Relaxed point defects in CaSi2O5 (P-1)

Each is one defect in a periodic cell, named by the atoms that it adds and removes. Nearby atoms may have rearranged, and its site needn't be the most stable one. Unless it was free, the lattice is the bulk crystal's, which may come from another functional.

One interstitial Be atom (BeCa16O80Si32, charge +2), loosely relaxed in r2SCAN:
129
Lattice="-6.0627 -4.6685 7.0277 6.9773 -4.6666 7.0018 -4.7489 9.7587 7.0388" pbc="T T T"
O 0.267 -0.531 1.652
O -1.704 0.949 2.593
Si -0.694 -0.284 2.944
O -1.801 3.319 2.943
O -1.402 -1.715 3.276
O 0.174 0.104 4.238
Ca -1.28 2.035 4.769
O -2.575 -2.903 5.195
O 4.04 -2.806 5.209
O -1.907 4.353 5.207
Ca -0.249 -1.78 5.501
Si -3.852 0.122 5.47
O -2.265 0.203 6.147
O 2.089 -1.339 6.296
O -3.797 5.855 6.305
O -4.392 -1.357 6.373
Si -3.559 -2.757 6.5
Si 3.085 -2.613 6.505
O -4.779 0.983 6.544
O 1.687 0.998 6.509
Si -2.858 4.542 6.521
O -4.243 8.148 6.533
O -4.468 -4.038 6.851
O 2.274 -3.969 6.904
O -3.708 3.223 6.893
Si -5.386 2.55 7.024
O -0.584 1.868 7.114
O -0.072 -3.101 7.515
Si -1.395 0.538 7.527
O -2.581 -2.718 7.798
O -0.35 -0.734 7.807
Be -1.489 -3.806 7.878
O 3.881 -2.304 7.91
O -1.981 4.865 7.872
Ca 2.019 -0.161 8.432
Ca -4.721 -0.28 8.534
Ca -4.104 6.877 8.505
Si 5.464 -2.262 8.568
Si -0.435 4.95 8.575
O 0.875 -5.119 8.705
O -5.052 2.069 8.721
O 1.452 2.084 8.689
O -2.38 0.68 8.813
Si -0.368 -2.064 8.922
Ca 3.015 -4.233 9.224
Ca -3.851 -4.154 9.329
Ca -2.992 3.072 9.255
O -1.121 -3.699 9.518
O 1.191 -2.123 9.649
O -7.114 3.48 9.596
O -0.605 3.504 9.58
O -5.075 -2.213 9.737
O -4.418 4.981 9.784
Si -0.143 -4.952 9.994
O -1.303 -1.337 10.047
Si -6.062 2.296 9.99
Si 0.446 2.314 9.964
O -7.261 5.837 9.965
O -0.732 5.872 9.957
O -0.887 -6.375 10.193
O -6.755 0.843 10.286
O -0.261 0.873 10.276
Si -2.57 -6.993 10.524
Si -8.407 0.209 10.538
Si -1.902 0.24 10.555
O 2.917 -0.476 10.658
O -3.539 -0.416 10.79
O -2.902 6.812 10.861
Si 2.16 -1.856 11.035
O 3.391 -5.463 11.096
O -3.056 -5.413 11.09
Si -4.271 -1.842 11.075
O -2.472 1.791 11.083
Si -3.604 5.358 11.104
O 0.565 -4.505 11.343
O 3.168 -3.095 11.326
O -5.285 2.692 11.338
O 1.241 2.692 11.3
O -3.237 -3.06 11.437
O -2.582 4.148 11.492
Ca -6.7 4.561 11.766
Ca -0.204 4.563 11.784
Ca -0.932 -2.625 11.928
O -5.286 -1.616 12.336
O 1.191 -1.63 12.306
O -1.423 -0.259 12.267
O -4.581 5.582 12.423
Ca 0.305 -6.514 12.53
Si -3.411 -4.499 12.457
Ca -5.643 0.748 12.544
Ca 0.868 0.771 12.541
Si -9.316 2.69 12.475
Si -2.762 2.682 12.47
O -1.885 -4.412 13.21
O -7.763 2.819 13.188
O -1.226 2.754 13.172
O -3.352 1.215 13.332
Si -2.409 -0.101 13.556
O -3.704 3.525 13.598
O -3.248 -1.432 13.915
Si -4.953 -2.093 14.027
Si -4.034 5.107 14.025
Si 2.165 5.057 13.999
O -0.092 -2.819 14.132
O 0.46 4.41 14.141
O -6.123 4.516 14.279
O 0.289 -7.786 14.48
Si -0.943 -4.124 14.527
O 0.991 -0.553 14.486
O -5.537 -0.522 14.5
Si -0.352 3.068 14.524
Si -6.933 3.097 14.565
O -0.025 -5.454 14.721
O -5.944 1.817 14.736
O 0.594 1.76 14.74
O -1.527 0.189 14.905
Si 0.023 0.259 15.584
Ca -3.65 2.209 15.555
O -1.897 -3.922 15.833
O -1.313 3.242 15.838
O -7.876 3.274 15.875
Ca -2.532 -1.591 16.282
O -3.964 0.283 16.734
Si -0.827 2.714 17.557
O -2.501 2.12 17.832
O -2.019 -2.916 18.106
Si -3.197 0.654 18.091
O -2.147 -0.538 18.468
O -4.231 0.88 19.338

One interstitial Be atom (BeCa16O80Si32), loosely relaxed in r2SCAN:
129
Lattice="-6.0627 -4.6685 7.0277 6.9773 -4.6666 7.0018 -4.7489 9.7587 7.0388" pbc="T T T"
O 0.362 -0.192 1.797
O -1.985 0.774 2.585
Si -0.806 -0.245 3.004
O -1.317 -1.786 3.157
O -0.059 0.159 4.36
Ca -1.369 2.068 4.765
O 3.999 -2.875 5.197
O -2.501 -2.84 5.169
O -1.916 4.42 5.265
Ca -0.158 -1.82 5.519
Si -3.884 0.148 5.475
O -2.351 0.25 6.178
O 2.132 -1.374 6.328
O -4.406 -1.36 6.352
O -3.772 5.918 6.392
Si -3.441 -2.676 6.494
Si 3.079 -2.698 6.545
O 1.706 0.942 6.521
O -4.86 0.96 6.585
Si -2.872 4.566 6.577
O -4.121 8.215 6.647
O -4.249 -4.026 6.87
O 2.217 -4.02 6.905
O -3.727 3.243 6.938
Si 1.108 2.51 6.965
O -0.579 1.849 7.078
O -0.017 -3.096 7.499
Si -1.437 0.546 7.493
O -0.477 -0.766 7.708
O -2.484 -2.422 7.789
O 4.004 -2.382 7.836
O -1.973 4.837 7.917
Ca -4.773 -0.258 8.517
Ca 1.792 -0.29 8.515
Si -1.004 -2.263 8.561
Si -0.413 4.91 8.559
Ca -4.156 6.943 8.613
O 0.814 -5.205 8.697
O -5.11 2.055 8.741
O 1.442 2.065 8.677
Si 5.415 -2.163 8.825
O -2.396 0.725 8.81
Be -5.787 -2.973 8.891
Ca -3.329 -4.303 9.131
Ca 2.798 -4.135 9.293
Ca -3.019 3.054 9.269
O -4.517 -2.389 9.544
O -1.148 -3.711 9.603
O -7.163 3.478 9.601
O -0.593 3.475 9.566
O 1.488 -2.193 9.747
O -4.421 4.958 9.765
O -1.378 -1.367 9.941
Si -0.163 -4.957 9.979
O 4.669 -1.3 10.046
Si -6.149 2.265 9.993
Si 0.448 2.284 9.958
O -7.265 5.835 9.958
O -0.683 5.833 9.955
O -0.244 0.829 10.236
O -0.927 -6.368 10.263
O -6.868 0.809 10.261
Si -1.889 0.214 10.514
Si -1.247 7.377 10.546
Si 4.463 0.28 10.587
O -3.556 -0.413 10.815
O -2.908 6.773 10.805
O 2.756 -0.253 10.972
O -3.128 -5.465 11.09
O 3.426 -5.447 11.102
Si -4.113 -1.928 11.057
Si 2.238 -1.817 11.113
O -2.429 1.78 11.092
Si -3.613 5.328 11.096
O 0.645 -4.578 11.306
O -5.349 2.637 11.329
O 1.223 2.679 11.303
O -3.111 -3.103 11.522
O 3.236 -3.054 11.502
O -2.572 4.133 11.459
Ca -0.794 -2.659 11.79
Ca -6.694 4.575 11.801
Ca -0.173 4.557 11.787
O -5.263 -1.721 12.213
O -1.402 -0.306 12.224
O 1.197 -1.668 12.371
O -4.612 5.562 12.371
Si -3.36 -4.556 12.494
Ca -5.596 0.673 12.497
Ca 0.954 0.72 12.516
Si -9.259 2.728 12.54
Si -2.733 2.692 12.478
Ca 0.186 -6.442 12.614
O -1.826 -4.479 13.184
O -7.702 2.791 13.181
O -1.199 2.818 13.181
O -3.307 1.197 13.315
Si -2.386 -0.139 13.515
O -3.713 3.505 13.561
O -3.265 -1.442 13.882
Si 1.536 -2.125 14.046
Si -4.249 5.079 14.054
O -0.184 -2.767 14.165
O -5.993 4.406 14.205
O 0.59 4.403 14.153
O 0.532 -7.758 14.412
O -5.554 -0.588 14.441
O 0.986 -0.547 14.512
Si -6.818 3.051 14.532
Si -0.31 3.114 14.532
Si -1.027 -4.084 14.572
O -5.889 1.728 14.727
O 0.592 1.765 14.724
O -0.078 -5.365 14.822
O -1.529 0.173 14.88
Ca -3.577 2.209 15.512
Si 0.01 0.264 15.582
O -2.048 -3.877 15.838
O -7.809 3.185 15.833
O -1.287 3.274 15.83
Ca -2.565 -1.586 16.266
O -3.923 0.285 16.727
Si -0.8 2.752 17.529
O -2.455 2.132 17.793
O -2.037 -2.828 18.145
Si -3.148 0.684 18.073
O -2.121 -0.501 18.518
O -4.17 0.885 19.325
Si -3.796 0.436 20.995

One interstitial Be atom (BeCa16O80Si32, charge +1, atomic moments summing to 0.6 μB), loosely relaxed in r2SCAN:
129
Lattice="-6.0627 -4.6685 7.0277 6.9773 -4.6666 7.0018 -4.7489 9.7587 7.0388" pbc="T T T"
O 0.353 -0.167 1.797
O -1.915 0.859 2.556
Si -0.812 -0.245 3.017
O -2.078 3.34 3.03
O -1.331 -1.773 3.154
O -0.077 0.177 4.364
Ca -1.383 2.074 4.832
O -2.523 -2.857 5.192
O 3.994 -2.87 5.213
O -1.892 4.42 5.26
Ca -0.171 -1.824 5.527
Si -3.88 0.153 5.467
O -2.351 0.253 6.19
O 2.1 -1.366 6.315
O -4.42 -1.346 6.34
O -3.776 5.911 6.372
Si -3.463 -2.662 6.51
Si 3.032 -2.692 6.525
O 1.714 0.954 6.526
O -4.844 0.971 6.577
Si -2.86 4.57 6.565
O -4.124 8.213 6.645
O 2.193 -4.02 6.895
O -4.354 -3.949 6.945
O -3.71 3.244 6.923
Si 1.117 2.523 6.981
O -0.574 1.849 7.098
O -0.047 -3.1 7.49
Si -1.432 0.545 7.508
O -0.482 -0.772 7.71
O -2.524 -2.408 7.824
O 3.92 -2.357 7.857
O -1.972 4.851 7.914
Ca 1.785 -0.289 8.518
Ca -4.706 -0.228 8.519
Si -1.009 -2.26 8.567
Si -0.41 4.918 8.564
Ca -4.132 6.917 8.597
O 0.811 -5.201 8.691
Si 5.378 -2.205 8.693
O -5.083 2.067 8.733
O 1.455 2.069 8.686
Be -5.732 -3.124 8.794
O -2.396 0.723 8.818
Ca -3.315 -4.282 9.185
Ca 2.8 -4.148 9.282
Ca -3.001 3.061 9.273
O -1.145 -3.706 9.611
O -4.659 -2.36 9.584
O -7.147 3.481 9.599
O -0.588 3.482 9.575
O 1.473 -2.211 9.736
O -4.421 4.959 9.759
O -1.372 -1.364 9.948
Si -0.154 -4.948 9.979
Si -6.118 2.28 9.988
Si 0.456 2.292 9.964
O -7.273 5.837 9.964
O -0.686 5.844 9.958
O -0.235 0.832 10.239
O -0.92 -6.358 10.28
O -6.825 0.823 10.255
Si -1.882 0.215 10.523
Si -1.248 7.384 10.549
Si 4.528 0.259 10.566
O -3.554 -0.424 10.807
O -2.908 6.772 10.809
O 2.846 -0.327 10.899
O -3.128 -5.464 11.096
O 3.46 -5.441 11.096
Si -4.142 -1.918 11.072
Si 2.236 -1.841 11.096
O -2.427 1.778 11.094
Si -3.62 5.327 11.096
O 0.667 -4.576 11.302
O -5.325 2.648 11.329
O 1.229 2.681 11.315
O -3.134 -3.106 11.495
O 3.253 -3.062 11.477
O -2.576 4.134 11.461
Ca -0.792 -2.654 11.795
Ca -6.687 4.564 11.794
Ca -0.193 4.554 11.778
O -5.27 -1.71 12.239
O -1.399 -0.307 12.228
O 1.213 -1.657 12.359
O -4.625 5.564 12.365
Si -3.368 -4.552 12.496
Ca -5.596 0.691 12.51
Ca 0.948 0.719 12.518
Si -9.26 2.716 12.529
Si -2.744 2.691 12.476
Ca 0.206 -6.441 12.556
O -1.828 -4.484 13.183
O -7.71 2.792 13.188
O -1.209 2.817 13.184
O -3.31 1.195 13.316
Si -2.383 -0.134 13.521
O -3.729 3.502 13.558
O -3.256 -1.443 13.879
Si 1.557 -2.118 14.04
Si -4.269 5.075 14.048
O -0.156 -2.798 14.163
O -6.006 4.416 14.203
O 0.573 4.394 14.163
O 0.376 -7.755 14.453
O -5.547 -0.578 14.455
O 0.987 -0.55 14.503
Si -6.826 3.06 14.537
Si -0.325 3.094 14.535
Si -1.005 -4.108 14.564
O -5.894 1.739 14.735
O 0.595 1.761 14.73
O -0.072 -5.422 14.81
O -1.525 0.173 14.885
Ca -3.59 2.207 15.507
Si 0.015 0.262 15.584
O -2.011 -3.919 15.84
O -7.809 3.205 15.844
O -1.296 3.272 15.835
Ca -2.55 -1.598 16.269
O -3.926 0.285 16.737
Si -0.813 2.74 17.533
O -2.469 2.14 17.815
O -2.017 -2.845 18.135
Si -3.154 0.681 18.08
O -2.124 -0.5 18.53
O -4.179 0.899 19.342
Si -3.85 0.406 20.981
